Relaxed point defects in MgF2 (Pa-3)

Each is one defect in a periodic cell, named by the atoms that it adds and removes. Nearby atoms may have rearranged, and its site needn't be the most stable one. Unless it was free, the lattice is the bulk crystal's, which may come from another functional.

Tl in place of one Mg atom (F64Mg31Tl, charge -1), loosely relaxed in r2SCAN:
96
Lattice="9.8715 0 0 0 9.8715 0 0 0 9.8715" pbc="T T T"
Mg 4.939 0.001 -0.001
Mg 2.457 2.533 0.001
Mg 7.337 2.563 0.03
F 8.094 4.361 0.738
F 3.216 9.045 0.743
F 4.137 1.673 0.786
F 3.301 4.13 0.827
F 4.188 6.597 0.781
F 9.125 6.658 0.825
F 8.917 2.114 0.943
F 7.754 8.929 0.948
F 1.686 1.684 1.681
F 6.545 1.666 1.72
F 0.789 4.136 1.67
F 5.722 4.136 1.682
F 1.727 6.544 1.665
F 6.584 6.596 1.696
F 5.512 9.128 1.778
F 0.946 8.916 2.108
Mg 2.533 0.004 2.454
Mg 0.006 2.455 2.532
Mg 4.913 2.474 2.456
Mg 2.457 4.909 2.472
Mg 7.394 4.949 2.478
Mg 4.923 7.39 2.478
Mg 7.31 9.839 2.533
Mg 0.033 7.335 2.56
F 9.047 0.744 3.21
F 4.131 0.829 3.297
F 3.255 3.253 3.25
F 8.171 3.286 3.27
F 4.153 5.7 3.253
F 9.088 5.683 3.272
F 8.203 8.144 3.319
F 3.274 8.17 3.282
F 1.673 0.789 4.133
F 0.831 3.3 4.128
F 5.702 3.257 4.149
F 1.688 5.72 4.134
F 6.598 0.784 4.185
F 6.615 5.719 4.167
F 5.735 8.185 4.151
F 0.742 8.094 4.356
Mg 0.001 0.002 4.934
Mg 4.938 0 4.933
Mg 2.475 2.458 4.908
Mg 7.392 2.479 4.92
Mg 0.002 4.936 4.933
Mg 4.936 4.935 4.933
Mg 2.48 7.394 4.946
Mg 7.399 7.412 4.956
F 9.13 1.781 5.506
F 4.138 1.686 5.717
F 3.257 4.152 5.699
F 8.185 4.154 5.731
F 4.17 6.615 5.717
F 9.043 6.572 5.74
F 3.276 9.088 5.68
F 8.2 9.081 5.73
F 1.669 1.724 6.543
F 6.598 1.7 6.583
F 0.785 4.188 6.595
F 5.721 4.169 6.612
F 1.701 6.585 6.595
F 6.618 6.616 6.615
F 5.743 9.042 6.571
F 0.829 9.122 6.654
Mg 2.562 0.03 7.333
Mg 9.842 2.535 7.306
Mg 9.869 7.414 7.337
Mg 4.949 2.48 7.39
Mg 2.48 4.923 7.388
Mg 7.415 4.959 7.396
Mg 4.96 7.397 7.41
Mg 7.342 9.868 7.411
F 8.934 0.95 7.748
F 4.36 0.741 8.091
F 3.325 8.202 8.143
F 3.286 3.273 8.169
F 8.147 3.322 8.2
F 4.153 5.734 8.183
F 9.083 5.734 8.197
F 8.186 8.185 8.183
F 2.113 0.944 8.914
F 0.952 7.762 8.927
F 0.747 3.214 9.043
F 6.571 5.742 9.038
F 6.659 0.827 9.12
F 5.685 3.274 9.085
F 1.78 5.512 9.126
F 5.735 8.2 9.08
Mg 2.534 7.311 9.838
Tl 9.869 0.004 9.869
Mg 0.003 4.937 9.87
Mg 4.936 4.935 9.868
Mg 7.416 7.337 9.865

Tl in place of one Mg atom (F64Mg31Tl, atomic moments summing to 0.9 μB), loosely relaxed in r2SCAN:
96
Lattice="9.8715 0 0 0 9.8715 0 0 0 9.8715" pbc="T T T"
Mg 7.324 2.554 0.026
Mg 7.411 7.347 0.006
F 3.218 9.052 0.742
F 4.118 1.668 0.785
F 3.282 4.14 0.794
F 8.138 4.277 0.768
F 4.2 6.602 0.78
F 9.125 6.652 0.81
F 8.946 1.936 0.872
F 7.934 8.994 0.916
F 1.63 1.624 1.62
F 6.555 1.656 1.711
F 0.795 4.111 1.663
F 5.727 4.128 1.669
F 1.722 6.548 1.651
F 6.616 6.601 1.7
F 5.594 9.092 1.728
F 0.878 8.942 1.936
Mg 4.915 2.464 2.456
Mg 9.861 2.461 2.515
Mg 2.465 4.908 2.462
Mg 7.391 4.932 2.483
Mg 4.94 7.379 2.478
Mg 7.316 9.833 2.543
Mg 2.523 9.855 2.457
Mg 0.039 7.317 2.553
F 9.059 0.745 3.21
F 3.229 3.222 3.218
F 4.154 5.69 3.247
F 3.268 8.159 3.248
F 4.147 0.796 3.272
F 8.165 3.252 3.258
F 9.087 5.67 3.259
F 8.214 8.147 3.309
F 1.674 0.789 4.108
F 0.804 3.276 4.137
F 5.696 3.25 4.145
F 1.679 5.719 4.124
F 5.742 8.191 4.143
F 6.609 0.783 4.191
F 6.619 5.717 4.17
F 0.777 8.133 4.276
Mg 2.471 2.46 4.905
Mg 7.386 2.481 4.93
Mg 0.003 4.932 4.929
Mg 4.939 4.932 4.928
Mg 2.491 7.383 4.927
Mg 0.004 9.87 4.93
Mg 4.94 9.868 4.929
Mg 7.406 7.405 4.952
F 9.1 1.734 5.584
F 4.134 1.672 5.715
F 3.258 4.148 5.686
F 8.198 4.147 5.732
F 4.18 6.613 5.714
F 9.072 6.588 5.721
F 3.269 9.08 5.666
F 8.205 9.075 5.75
F 1.662 1.716 6.544
F 6.607 1.704 6.607
F 0.789 4.194 6.599
F 5.723 4.174 6.61
F 1.711 6.61 6.598
F 6.647 6.641 6.637
F 0.82 9.118 6.648
F 5.733 9.066 6.587
Mg 2.562 0.034 7.313
Mg 9.84 2.546 7.308
Mg 0.016 7.404 7.343
Mg 7.357 0.011 7.4
Mg 4.938 2.485 7.38
Mg 2.487 4.932 7.374
Mg 7.412 4.956 7.396
Mg 4.962 7.399 7.402
F 9.001 0.92 7.924
F 4.287 0.769 8.127
F 3.321 8.209 8.144
F 3.26 3.262 8.156
F 8.154 3.315 8.203
F 4.153 5.737 8.188
F 9.083 5.752 8.195
F 8.246 8.239 8.236
F 1.948 0.872 8.939
F 0.926 7.923 8.989
F 6.658 0.811 9.115
F 0.75 3.212 9.052
F 5.676 3.263 9.078
F 1.74 5.584 9.089
F 6.595 5.725 9.063
F 5.76 8.2 9.071
Mg 2.553 7.309 9.828
Tl 0.015 0.003 9.86
Mg 2.466 2.517 9.851
Mg 0.003 4.933 9.865
Mg 4.939 4.933 9.864
Mg 4.937 9.869 9.866

Cu in place of one Mg atom (CuF64Mg31, charge +1, atomic moments summing to 1.9 μB), relaxed in r2SCAN:
96
Lattice="9.8715 0 0 0 9.8715 0 0 0 9.8715" pbc="T T T"
Cu 0 0.001 0.001
Mg 2.487 2.509 0.026
Mg 2.512 7.395 0.012
F 9.142 1.622 0.744
F 8.25 9.125 0.729
F 4.157 1.69 0.796
F 8.218 4.096 0.792
F 3.253 4.182 0.785
F 4.172 6.627 0.79
F 9.082 6.626 0.769
F 3.246 9.1 0.788
F 0.746 9.141 1.62
F 1.693 1.691 1.689
F 6.652 1.679 1.676
F 5.732 4.138 1.667
F 0.8 4.156 1.686
F 6.637 6.602 1.67
F 1.681 6.652 1.677
F 5.777 9.076 1.652
Mg 2.509 0.029 2.485
Mg 7.396 0.015 2.511
Mg 0.03 2.486 2.508
Mg 4.951 2.475 2.476
Mg 2.478 4.949 2.473
Mg 7.401 4.909 2.472
Mg 4.963 7.397 2.468
Mg 9.858 7.358 2.474
F 4.183 0.788 3.249
F 9.101 0.79 3.243
F 9.079 5.699 3.242
F 3.27 8.198 3.233
F 8.193 8.191 3.216
F 8.199 3.235 3.265
F 3.256 3.253 3.251
F 4.155 5.727 3.251
F 1.672 5.731 4.135
F 6.616 5.718 4.141
F 0.796 8.217 4.093
F 5.734 8.201 4.137
F 1.692 0.799 4.154
F 6.627 0.793 4.169
F 0.789 3.251 4.18
F 5.728 3.255 4.151
Mg 0.001 0 4.933
Mg 4.936 -0.001 4.933
Mg 2.476 2.478 4.948
Mg 0.001 4.935 4.932
Mg 4.936 4.935 4.931
Mg 2.474 7.399 4.907
Mg 7.397 7.393 4.918
Mg 7.399 2.471 4.959
F 4.139 1.67 5.728
F 8.201 4.141 5.73
F 3.257 4.154 5.723
F 4.146 6.616 5.714
F 9.084 6.619 5.686
F 3.245 9.077 5.697
F 8.182 9.072 5.713
F 9.077 1.653 5.774
F 6.603 1.674 6.633
F 5.719 4.144 6.612
F 0.793 4.172 6.625
F 1.675 6.636 6.601
F 6.618 6.617 6.614
F 0.772 9.081 6.624
F 5.69 9.083 6.617
F 1.681 1.679 6.65
Mg 0.015 2.511 7.391
Mg 4.91 2.474 7.397
Mg 7.394 4.921 7.393
Mg 2.472 4.96 7.394
Mg 4.922 7.396 7.39
Mg 9.843 7.385 7.359
Mg 7.363 9.843 7.382
Mg 2.477 9.857 7.356
F 9.127 0.729 8.249
F 4.096 0.794 8.214
F 8.193 3.219 8.189
F 3.236 3.268 8.195
F 4.141 5.734 8.197
F 9.073 5.716 8.179
F 3.22 8.191 8.189
F 8.181 8.18 8.177
F 1.621 0.744 9.139
F 6.627 0.771 9.078
F 0.791 3.244 9.097
F 5.701 3.244 9.075
F 6.62 5.689 9.08
F 1.655 5.776 9.073
F 5.716 8.181 9.069
F 0.729 8.251 9.123
Mg 7.386 7.362 9.839
Mg 4.937 0 9.868
Mg 7.361 2.476 9.854
Mg 0.002 4.935 9.868
Mg 4.936 4.935 9.867

Ag in place of one Mg atom (AgF64Mg31, charge -1), loosely relaxed in r2SCAN:
96
Lattice="9.8715 0 0 0 9.8715 0 0 0 9.8715" pbc="T T T"
Ag 0.003 0.004 0
Mg 7.372 2.518 0.005
F 4.138 1.677 0.775
F 3.277 4.131 0.807
F 8.121 4.279 0.754
F 4.169 6.602 0.783
F 9.109 6.629 0.808
F 3.244 9.061 0.76
F 8.952 1.952 0.89
F 7.918 8.983 0.912
F 1.681 1.679 1.676
F 6.557 1.681 1.703
F 0.778 4.138 1.674
F 5.71 4.152 1.686
F 1.708 6.557 1.678
F 6.598 6.611 1.69
F 5.595 9.114 1.748
F 0.89 8.953 1.949
Mg 2.49 9.869 2.445
Mg 0 2.448 2.489
Mg 4.915 2.471 2.454
Mg 2.456 4.913 2.469
Mg 7.398 4.946 2.469
Mg 0.008 7.37 2.514
Mg 4.927 7.399 2.473
Mg 7.357 9.866 2.497
F 9.063 0.762 3.241
F 4.13 0.809 3.273
F 3.255 3.253 3.251
F 8.177 3.273 3.256
F 4.148 5.71 3.253
F 9.086 5.701 3.267
F 3.261 8.177 3.269
F 8.189 8.164 3.308
F 1.679 0.779 4.135
F 0.81 3.276 4.128
F 5.711 3.257 4.145
F 1.691 5.709 4.149
F 6.602 0.786 4.167
F 6.614 5.724 4.157
F 5.72 8.181 4.161
F 0.756 8.122 4.274
Mg 0.002 0.001 4.934
Mg 4.937 0 4.933
Mg 2.471 2.458 4.912
Mg 7.402 2.475 4.923
Mg 0.002 4.936 4.934
Mg 4.937 4.936 4.932
Mg 2.47 7.397 4.943
Mg 7.402 7.414 4.953
F 9.116 1.751 5.592
F 4.153 1.69 5.705
F 3.259 4.148 5.707
F 8.182 4.164 5.716
F 4.161 6.614 5.72
F 9.062 6.595 5.739
F 3.272 9.085 5.699
F 8.196 9.093 5.73
F 1.683 1.705 6.556
F 6.612 1.693 6.595
F 0.786 4.169 6.601
F 5.724 4.16 6.611
F 1.696 6.597 6.609
F 6.618 6.616 6.614
F 0.813 9.107 6.625
F 5.743 9.061 6.594
Mg 2.518 0.005 7.369
Mg 7.383 0.002 7.421
Mg 4.947 2.47 7.393
Mg 9.866 2.498 7.354
Mg 2.476 4.925 7.397
Mg 7.416 4.956 7.398
Mg 0.003 7.422 7.378
Mg 4.958 7.4 7.411
F 8.986 0.912 7.915
F 4.279 0.755 8.118
F 3.274 3.259 8.174
F 8.165 3.31 8.187
F 4.164 5.718 8.179
F 9.094 5.733 8.192
F 3.315 8.188 8.162
F 8.191 8.189 8.187
F 1.955 0.89 8.95
F 0.915 7.921 8.979
F 6.63 0.811 9.105
F 0.762 3.242 9.06
F 5.702 3.27 9.082
F 1.752 5.593 9.112
F 6.595 5.742 9.058
F 5.734 8.195 9.09
Mg 4.937 0.001 9.869
Mg 2.449 2.491 9.867
Mg 0.001 4.936 9.869
Mg 4.936 4.936 9.869
Mg 2.498 7.356 9.861
Mg 7.425 7.38 9.87

Ag in place of one Mg atom (AgF64Mg31, charge -3), relaxed in r2SCAN:
96
Lattice="9.8715 0 0 0 9.8715 0 0 0 9.8715" pbc="T T T"
Mg 2.449 2.504 0.01
Ag 0.001 9.87 0.031
F 8.087 4.324 0.719
F 4.163 1.682 0.771
F 3.291 4.131 0.821
F 4.163 6.598 0.772
F 9.105 6.617 0.81
F 3.258 9.053 0.762
F 8.972 2.074 0.904
F 7.796 8.96 0.886
F 1.744 1.741 1.73
F 6.569 1.697 1.701
F 0.778 4.165 1.681
F 5.707 4.161 1.689
F 1.714 6.568 1.687
F 6.582 6.607 1.675
F 5.555 9.144 1.777
F 0.923 8.968 2.079
Mg 2.516 0.022 2.436
Mg 4.925 2.479 2.45
Mg 7.368 0.003 2.473
Mg 0.023 2.445 2.496
Mg 2.46 4.922 2.469
Mg 7.405 4.952 2.454
Mg 0.002 7.384 2.501
Mg 4.92 7.41 2.459
F 4.155 5.72 3.247
F 4.135 0.833 3.286
F 9.051 0.78 3.253
F 3.284 3.281 3.273
F 8.189 3.291 3.254
F 9.09 5.708 3.266
F 3.269 8.186 3.285
F 8.177 8.163 3.292
F 0.831 3.285 4.124
F 5.727 3.254 4.143
F 6.615 5.717 4.141
F 1.689 0.777 4.154
F 6.602 0.778 4.155
F 1.702 5.701 4.152
F 5.713 8.17 4.16
F 0.727 8.079 4.314
Mg 2.482 2.456 4.914
Mg 7.417 2.463 4.909
Mg 0.004 4.932 4.929
Mg 4.938 4.932 4.927
Mg 2.463 7.401 4.945
Mg 7.396 7.411 4.938
Mg 0.003 9.867 4.923
Mg 4.94 9.87 4.931
F 9.144 1.772 5.558
F 4.167 1.698 5.699
F 3.258 4.15 5.714
F 8.174 4.161 5.699
F 4.153 6.612 5.711
F 9.039 6.573 5.735
F 3.278 9.087 5.703
F 8.192 9.085 5.703
F 1.702 1.708 6.557
F 6.613 1.681 6.573
F 5.723 4.147 6.606
F 0.781 4.157 6.593
F 1.686 6.576 6.598
F 6.594 6.588 6.58
F 5.747 9.04 6.577
F 0.826 9.095 6.598
Mg 9.851 7.428 7.35
Mg 0.01 2.472 7.366
Mg 4.957 2.457 7.396
Mg 2.465 4.914 7.405
Mg 7.42 4.946 7.382
Mg 4.956 7.388 7.406
Mg 2.505 9.862 7.381
Mg 7.374 9.852 7.422
F 8.972 0.887 7.817
F 4.311 0.728 8.087
F 8.138 8.131 8.126
F 3.295 3.262 8.179
F 8.166 3.298 8.166
F 4.164 5.707 8.163
F 9.095 5.71 8.181
F 3.312 8.172 8.152
F 0.915 7.828 8.928
F 2.048 0.921 8.95
F 0.782 3.263 9.044
F 6.58 5.742 9.027
F 6.613 0.826 9.085
F 5.712 3.274 9.081
F 1.778 5.566 9.133
F 5.714 8.186 9.084
Mg 7.432 7.362 9.842
Mg 7.39 2.509 9.864
Mg 0.001 4.933 9.865
Mg 4.936 4.936 9.861
Mg 2.482 7.368 9.863
Mg 4.942 9.869 9.863

Ag in place of one Mg atom (AgF64Mg31, charge -2, atomic moments summing to 0.4 μB), relaxed in r2SCAN:
96
Lattice="9.8715 0 0 0 9.8715 0 0 0 9.8715" pbc="T T T"
Mg 2.448 2.497 0.005
Mg 7.379 2.512 0
F 8.109 4.292 0.744
F 4.148 1.681 0.774
F 3.282 4.132 0.814
F 4.167 6.601 0.782
F 9.105 6.621 0.811
F 3.252 9.057 0.764
F 8.956 1.996 0.904
F 7.875 8.97 0.91
F 1.705 1.704 1.7
F 6.559 1.688 1.705
F 0.776 4.147 1.679
F 5.708 4.156 1.69
F 1.709 6.558 1.684
F 6.592 6.61 1.687
F 5.581 9.124 1.76
F 0.903 8.957 1.992
Mg 2.497 0.008 2.443
Mg 0.009 2.447 2.496
Mg 4.917 2.474 2.455
Mg 2.457 4.915 2.472
Mg 7.399 4.949 2.466
Mg 0.003 7.378 2.509
Mg 4.924 7.403 2.471
Mg 7.361 9.87 2.49
F 9.059 0.767 3.248
F 4.132 0.817 3.278
F 3.264 3.262 3.26
F 8.181 3.279 3.258
F 4.15 5.713 3.253
F 9.087 5.704 3.268
F 3.262 8.18 3.275
F 8.183 8.163 3.307
F 1.683 0.777 4.144
F 0.817 3.281 4.13
F 5.714 3.256 4.147
F 6.602 0.785 4.164
F 1.694 5.707 4.153
F 6.615 5.722 4.155
F 5.716 8.179 4.162
F 0.747 8.11 4.288
Mg 0.002 0.001 4.933
Mg 4.937 0 4.933
Mg 2.475 2.458 4.914
Mg 7.405 2.473 4.921
Mg 0.001 4.936 4.933
Mg 4.937 4.935 4.932
Mg 2.467 7.398 4.945
Mg 7.398 7.414 4.952
F 9.125 1.763 5.577
F 4.156 1.692 5.704
F 3.258 4.15 5.71
F 8.179 4.165 5.713
F 4.158 6.614 5.719
F 9.055 6.59 5.737
F 3.271 9.086 5.701
F 8.191 9.094 5.72
F 1.689 1.707 6.557
F 6.61 1.69 6.589
F 0.785 4.167 6.599
F 5.722 4.158 6.612
F 1.692 6.591 6.608
F 6.609 6.608 6.606
F 0.816 9.102 6.617
F 5.741 9.054 6.589
Mg 2.513 0.001 7.376
Mg 4.95 2.467 7.396
Mg 9.87 2.492 7.358
Mg 2.474 4.922 7.4
Mg 7.415 4.954 7.395
Mg 4.956 7.396 7.411
Mg 9.865 7.424 7.371
Mg 7.377 9.864 7.422
F 8.973 0.91 7.872
F 4.293 0.745 8.106
F 3.281 3.26 8.177
F 8.164 3.31 8.181
F 4.165 5.715 8.176
F 9.096 5.723 8.187
F 3.313 8.183 8.161
F 8.168 8.166 8.164
F 1.998 0.902 8.955
F 0.914 7.876 8.965
F 6.622 0.814 9.101
F 0.767 3.249 9.056
F 5.705 3.27 9.084
F 1.764 5.579 9.121
F 6.591 5.74 9.051
F 5.725 8.19 9.091
Ag 0.002 0.002 9.869
Mg 4.937 0 9.869
Mg 0.001 4.936 9.868
Mg 4.937 4.935 9.869
Mg 2.492 7.36 9.866
Mg 7.426 7.374 9.861

Ag in place of one Mg atom (AgF64Mg31, atomic moments summing to 1 μB), loosely relaxed in r2SCAN:
96
Lattice="9.8715 0 0 0 9.8715 0 0 0 9.8715" pbc="T T T"
Mg 7.343 2.538 0.027
Ag 0.003 9.862 0.013
F 4.117 1.664 0.779
F 3.278 4.13 0.8
F 8.141 4.27 0.759
F 4.19 6.6 0.778
F 9.117 6.655 0.783
F 3.253 9.053 0.762
F 8.07 9.083 0.833
F 8.942 1.912 0.886
F 1.647 1.651 1.648
F 6.548 1.676 1.699
F 0.786 4.14 1.674
F 5.72 4.146 1.676
F 1.712 6.583 1.666
F 6.629 6.619 1.68
F 5.684 9.085 1.696
F 0.827 9.007 1.765
Mg 2.498 9.866 2.45
Mg 7.367 0.014 2.502
Mg 4.905 2.474 2.458
Mg 9.863 2.471 2.492
Mg 2.467 4.919 2.461
Mg 7.394 4.939 2.472
Mg 0.022 7.353 2.496
Mg 4.946 7.394 2.466
F 9.079 0.77 3.246
F 3.231 3.236 3.243
F 4.151 5.708 3.246
F 9.086 5.701 3.249
F 3.265 8.176 3.24
F 4.151 0.786 3.252
F 8.171 3.263 3.26
F 8.201 8.18 3.259
F 1.685 0.779 4.129
F 5.702 3.252 4.144
F 1.681 5.712 4.132
F 5.732 8.188 4.143
F 6.616 0.788 4.173
F 0.784 3.253 4.154
F 6.618 5.722 4.152
F 0.791 8.164 4.179
Mg 2.464 2.455 4.927
Mg 7.391 2.478 4.935
Mg 0.002 4.932 4.927
Mg 4.938 4.931 4.927
Mg 2.486 7.386 4.919
Mg 7.412 7.408 4.927
Mg 0.004 9.867 4.927
Mg 4.938 9.867 4.926
F 4.144 1.673 5.712
F 9.085 1.697 5.681
F 3.259 4.141 5.704
F 8.195 4.152 5.723
F 4.173 6.61 5.713
F 9.091 6.61 5.703
F 3.262 9.074 5.682
F 8.195 9.083 5.729
F 1.674 1.682 6.598
F 6.612 1.686 6.613
F 0.793 4.168 6.605
F 5.725 4.155 6.609
F 1.708 6.601 6.596
F 6.646 6.626 6.613
F 0.795 9.095 6.618
F 5.724 9.074 6.6
Mg 2.515 9.85 7.35
Mg 4.932 2.469 7.389
Mg 9.857 2.519 7.355
Mg 2.485 4.924 7.384
Mg 7.409 4.941 7.396
Mg 0.014 7.388 7.364
Mg 4.97 7.389 7.397
Mg 7.372 9.867 7.403
F 9.048 0.861 8.085
F 4.194 0.777 8.16
F 3.247 3.242 8.175
F 8.164 3.275 8.191
F 4.158 5.718 8.182
F 9.091 5.721 8.181
F 3.326 8.187 8.158
F 8.232 8.216 8.207
F 1.806 0.779 9.018
F 0.932 7.945 8.972
F 6.628 0.812 9.092
F 0.758 3.203 9.075
F 5.687 3.263 9.077
F 1.739 5.591 9.098
F 6.601 5.734 9.056
F 5.76 8.2 9.075
Mg 2.532 7.327 9.835
Mg 2.458 2.488 9.867
Mg 0.003 4.932 9.864
Mg 4.94 4.931 9.864
Mg 7.421 7.376 9.862
Mg 4.941 9.869 9.865

Ag in place of one Mg atom (AgF64Mg31, charge +2, atomic moments summing to 1 μB), loosely relaxed in r2SCAN:
96
Lattice="9.8715 0 0 0 9.8715 0 0 0 9.8715" pbc="T T T"
Mg 7.289 2.534 0.007
Mg 2.492 2.56 0.035
Ag 9.857 9.862 0.006
F 4.123 1.684 0.801
F 9.032 1.782 0.789
F 3.259 4.201 0.789
F 8.196 4.151 0.795
F 4.216 6.627 0.792
F 9.095 6.661 0.767
F 3.242 9.09 0.776
F 8.184 9.171 0.772
F 1.631 1.633 1.631
F 5.799 9.065 1.645
F 6.607 1.669 1.696
F 0.804 4.143 1.682
F 5.73 4.127 1.657
F 1.695 6.637 1.657
F 6.654 6.596 1.678
F 0.749 9.077 1.662
Mg 2.555 0.033 2.49
Mg 0.015 2.502 2.531
Mg 4.931 2.485 2.476
Mg 2.479 4.945 2.472
Mg 7.378 4.898 2.492
Mg 9.864 7.281 2.505
Mg 4.98 7.375 2.48
Mg 7.358 0.034 2.589
F 4.209 0.781 3.243
F 9.101 0.783 3.24
F 3.217 3.226 3.227
F 9.065 5.663 3.244
F 3.288 8.187 3.212
F 8.212 8.191 3.218
F 8.175 3.225 3.279
F 4.15 5.713 3.254
F 1.693 0.805 4.135
F 1.653 5.739 4.114
F 0.811 8.224 4.071
F 5.757 8.222 4.125
F 6.626 0.809 4.219
F 0.772 3.245 4.199
F 5.701 3.262 4.15
F 6.611 5.726 4.156
Mg 0.001 0.002 4.932
Mg 4.936 0.002 4.931
Mg 2.468 2.481 4.945
Mg 0 4.936 4.932
Mg 4.936 4.938 4.931
Mg 2.503 7.379 4.882
Mg 7.403 7.396 4.92
Mg 7.368 2.497 4.979
F 3.246 9.067 5.645
F 4.116 1.655 5.736
F 8.215 4.139 5.749
F 3.26 4.152 5.706
F 4.17 6.616 5.712
F 9.101 6.63 5.662
F 8.177 9.074 5.727
F 9.06 1.652 5.791
F 1.66 1.685 6.647
F 0.808 4.215 6.619
F 5.722 4.163 6.607
F 6.654 6.649 6.635
F 1.698 6.652 6.583
F 0.772 9.092 6.626
F 5.662 9.095 6.618
F 6.585 1.687 6.65
Mg 9.854 7.373 7.331
Mg 2.515 9.843 7.274
Mg 4.891 2.501 7.382
Mg 0.008 2.599 7.354
Mg 7.393 4.931 7.392
Mg 2.494 4.977 7.37
Mg 4.942 7.39 7.386
Mg 7.317 9.841 7.375
F 4.074 0.809 8.218
F 9.13 0.804 8.203
F 8.177 3.238 8.205
F 3.218 3.28 8.184
F 9.068 5.733 8.179
F 4.14 5.75 8.206
F 3.266 8.207 8.166
F 8.241 8.242 8.229
F 1.683 0.706 9.094
F 6.63 0.789 9.085
F 0.778 3.212 9.095
F 5.656 3.249 9.068
F 1.676 5.727 9.066
F 6.612 5.678 9.073
F 0.841 8.096 9.071
F 5.749 8.192 9.061
Mg 7.383 7.318 9.828
Mg 4.938 0.003 9.867
Mg 0 4.938 9.866
Mg 4.937 4.937 9.867
Mg 2.581 7.344 9.858

O in place of one F atom (F63Mg32O, charge +1), loosely relaxed in r2SCAN:
96
Lattice="9.8715 0 0 0 9.8715 0 0 0 9.8715" pbc="T T T"
F 4.249 1.694 0.758
F 9.228 1.707 0.799
F 8.208 4.116 0.786
F 3.252 4.179 0.756
F 4.119 6.594 0.817
F 9.066 6.619 0.771
F 3.274 9.083 0.823
F 8.213 9.08 0.794
F 6.763 1.636 1.633
F 1.638 6.756 1.638
F 5.741 4.087 1.66
F 0.754 4.251 1.693
F 6.6 6.604 1.663
F 5.739 9.083 1.69
F 0.798 9.22 1.71
O 1.925 1.93 1.927
Mg 2.407 5.121 2.327
Mg 5.132 2.323 2.41
Mg 7.399 4.951 2.439
Mg 9.831 7.45 2.446
Mg 9.793 2.556 2.498
Mg 4.954 7.379 2.478
Mg 7.432 9.843 2.481
Mg 2.498 9.796 2.555
F 2.789 2.796 2.793
F 4.105 5.572 3.209
F 4.175 0.76 3.254
F 9.081 0.823 3.276
F 8.114 3.28 3.276
F 9.057 5.746 3.251
F 3.276 8.116 3.28
F 8.178 8.192 3.26
F 6.588 0.822 4.113
F 5.569 3.21 4.107
F 1.661 5.74 4.089
F 6.576 5.708 4.122
F 0.785 8.207 4.121
F 1.693 0.754 4.249
F 0.756 3.253 4.179
F 5.72 8.183 4.161
Mg 4.923 4.923 4.923
Mg 9.863 4.964 4.932
Mg 7.396 7.385 4.934
Mg 9.839 9.86 4.947
Mg 7.379 2.48 4.955
Mg 2.44 7.399 4.951
Mg 4.93 9.863 4.963
Mg 2.326 2.406 5.123
F 3.209 4.105 5.572
F 4.087 1.66 5.741
F 9.078 1.689 5.741
F 8.181 4.163 5.719
F 4.123 6.576 5.707
F 9.083 6.634 5.714
F 3.249 9.057 5.746
F 8.16 9.089 5.706
F 6.602 1.663 6.598
F 0.818 4.12 6.593
F 5.707 4.123 6.577
F 1.663 6.602 6.602
F 6.601 6.603 6.602
F 0.767 9.069 6.622
F 5.712 9.084 6.633
F 1.636 1.638 6.757
Mg 4.95 2.44 7.398
Mg 9.844 2.483 7.429
Mg 7.385 4.936 7.395
Mg 2.479 4.955 7.379
Mg 4.933 7.397 7.385
Mg 9.86 7.397 7.407
Mg 7.406 9.859 7.396
Mg 2.445 9.83 7.451
F 3.279 3.277 8.115
F 4.119 0.787 8.209
F 9.077 0.798 8.215
F 8.192 3.263 8.177
F 4.162 5.72 8.18
F 9.088 5.709 8.163
F 3.261 8.179 8.194
F 8.188 8.188 8.186
F 6.617 0.77 9.065
F 0.822 3.276 9.081
F 5.744 3.25 9.056
F 1.688 5.742 9.079
F 6.634 5.712 9.084
F 0.796 8.214 9.08
F 5.709 8.162 9.088
F 1.709 0.799 9.22
Mg 7.451 2.445 9.826
Mg 2.554 2.5 9.795
Mg 9.861 4.947 9.839
Mg 2.482 7.43 9.845
Mg 4.963 4.932 9.863
Mg 7.397 7.406 9.858
Mg 4.945 9.839 9.86
Mg 9.865 9.865 9.865
